Relaxed structures from a DFT study of these cases:
- the reaction Hf* + 4 Cl* → Hf vacancy + HfCl4(g) at a top Hf atom (originally bonded to 4 O and 3 Cl) on chlorinated monoclinic HfO2(-111), with 9.2 Cl per nm²
- the reaction Hf* + 4 Cl* + 4 CH4(g) → Hf vacancy + Hf(CH3)4(g) + 4 HCl(g) at a top Hf atom (originally bonded to 4 O and 3 Cl) on chlorinated monoclinic HfO2(-111), with 9.2 Cl per nm²
- a top Hf atom (originally bonded to 4 O and 3 Cl) carrying 4 CH3 (the surface has 4 Cl fewer) on chlorinated monoclinic HfO2(-111), with 9.2 Cl per nm²
- a top Hf atom (originally bonded to 4 O and 3 Cl) carrying 3 CH3 (the surface has 3 Cl fewer) on chlorinated monoclinic HfO2(-111), with 9.2 Cl per nm²
- the reaction Hf(CH3)3* + Cl* + CH4(g) → Hf(CH3)4* + HCl(g) at a top Hf atom (originally bonded to 4 O and 3 Cl) on chlorinated monoclinic HfO2(-111), with 9.2 Cl per nm²
- the reaction Hf(CH3)4* → Hf vacancy + Hf(CH3)4(g) at a top Hf atom (originally bonded to 4 O and 3 Cl) on chlorinated monoclinic HfO2(-111), with 9.2 Cl per nm²

They can include metastable forms and reference structures, such as a clean host or a free molecule. Learned potentials proposed many of the starting structures, and made any amorphous part.

A slab (C4Cl20H12Hf36O60), relaxed in r2SCAN+rVV10 with the first 42 atoms held:
132
Lattice="11.8704 0 0 -4.9449 11.0328 0 0 0 30" pbc="T T F"
Cl 4.511 2.11 6
Cl -1.092 5.788 6.001
Cl 5.171 9.465 6
Cl -0.351 2.509 6.469
Cl 5.913 6.187 6.468
Cl 0.31 9.863 6.469
Cl 7.944 3.608 6.684
Cl 2.34 7.286 6.684
Cl -3.265 10.963 6.684
Cl 7.888 0.628 6.99
Cl 2.283 4.305 6.99
Cl -3.322 7.982 6.99
O 10.39 0.469 8.192
Hf 9.594 2.335 8.177
O 4.785 4.146 8.191
Hf 3.989 6.012 8.177
O -0.821 7.824 8.192
Hf -1.616 9.69 8.177
Hf 3.752 2.41 8.281
Hf -1.853 6.087 8.281
Hf 4.413 9.765 8.281
O 4.139 0.48 8.472
O -1.466 4.158 8.473
O 4.799 7.835 8.473
Hf 6.124 0.074 8.667
Hf 0.519 3.752 8.666
Hf 6.784 7.429 8.666
O 1.78 2.051 8.759
O 8.045 5.729 8.76
O 2.44 9.406 8.759
Hf 0.452 0.42 8.874
Hf 6.717 4.098 8.874
Hf 1.112 7.775 8.874
O 5.896 2.092 9.122
O 0.29 5.77 9.121
O 6.556 9.447 9.121
O -0.585 2.196 9.509
O 5.681 5.873 9.509
O 0.076 9.551 9.509
O 8.383 2.891 9.671
O 2.777 6.569 9.671
O -2.828 10.246 9.671
O 3.77 2.909 10.369
O -1.869 6.606 10.393
O 4.441 10.28 10.416
O 6.639 0.197 10.747
O 1.001 3.859 10.732
O 7.277 7.548 10.767
O 0.232 0.284 10.998
O 6.492 3.965 10.968
O 0.886 7.655 10.997
Hf 5.473 2 11.234
Hf -0.201 5.716 11.279
Hf 6.096 9.382 11.321
O 4.841 7.751 11.416
O 4.207 0.416 11.475
O -1.421 4.081 11.48
Hf 5.962 5.975 11.544
Hf -0.275 2.3 11.631
Hf 0.403 9.67 11.648
Hf 8.526 3.452 11.677
Hf 2.906 7.184 11.724
Hf -2.679 10.836 11.686
O 9.671 1.682 11.846
O 4.049 5.362 11.83
O -1.54 9.061 11.823
Hf 2.781 3.762 11.917
Hf 8.433 0.053 12.019
Hf -2.771 7.458 12.006
O 1.762 1.835 12.3
O 7.961 5.503 12.322
O 2.444 9.199 12.295
O 7.236 1.949 12.517
O 1.572 5.58 12.472
O -3.949 9.294 12.555
O 4.521 2.854 12.815
O -1.125 6.533 12.895
O 5.153 10.127 12.951
O 0.506 10.122 13.644
O -0.176 2.767 13.65
O 8.876 3.592 13.787
O 3.044 7.242 13.779
O -2.33 11.017 13.795
O 2.521 3.755 14.033
Cl 5.769 6.664 13.977
O 8.023 0.015 14.143
O -3.215 7.339 14.146
Hf 1.492 1.692 14.431
Hf 7.873 5.351 14.38
Hf 1.885 5.712 14.532
Hf 2.21 9.024 14.465
O 0.222 0.079 14.646
Hf 7.642 2.015 14.656
O 6.473 3.903 14.652
Hf -3.431 9.384 14.661
Hf 4.544 3.187 14.755
O 0.872 7.51 14.903
O -1.472 8.968 14.933
O 5.714 1.49 15.05
O 0.056 5.104 15.011
O 9.705 1.596 15.089
Hf -1.112 6.956 15.08
Hf 5.117 10.68 15.077
Hf -0.662 10.929 15.14
Hf -1.339 3.543 15.151
O 3.3 1.751 15.415
O -2.374 5.3 15.494
O 3.808 9.149 15.694
Cl 3.764 5.131 16.236
Cl 6.721 8.55 16.184
Cl 0.506 2.656 16.638
Cl 1.039 10.014 16.683
Cl 8.201 3.042 16.917
Cl -2.608 10.575 16.878
H 11.281 0.42 17.016
H 1.743 7.083 17.222
C 10.327 0.003 17.373
Cl -1.193 7.179 17.457
H 9.767 0.857 17.755
Hf 3.974 8.97 17.819
C 2.389 7.424 18.035
H 5.746 10.473 18.248
H 2.835 6.536 18.498
H 5.678 6.841 18.451
H 1.69 7.838 18.775
C 5.453 7.794 18.944
H 6.409 8.275 19.166
H 2.054 10.439 19.308
C 3.125 10.245 19.401
H 8.567 0.168 19.581
H 4.973 7.551 19.901
H 3.251 9.643 20.313
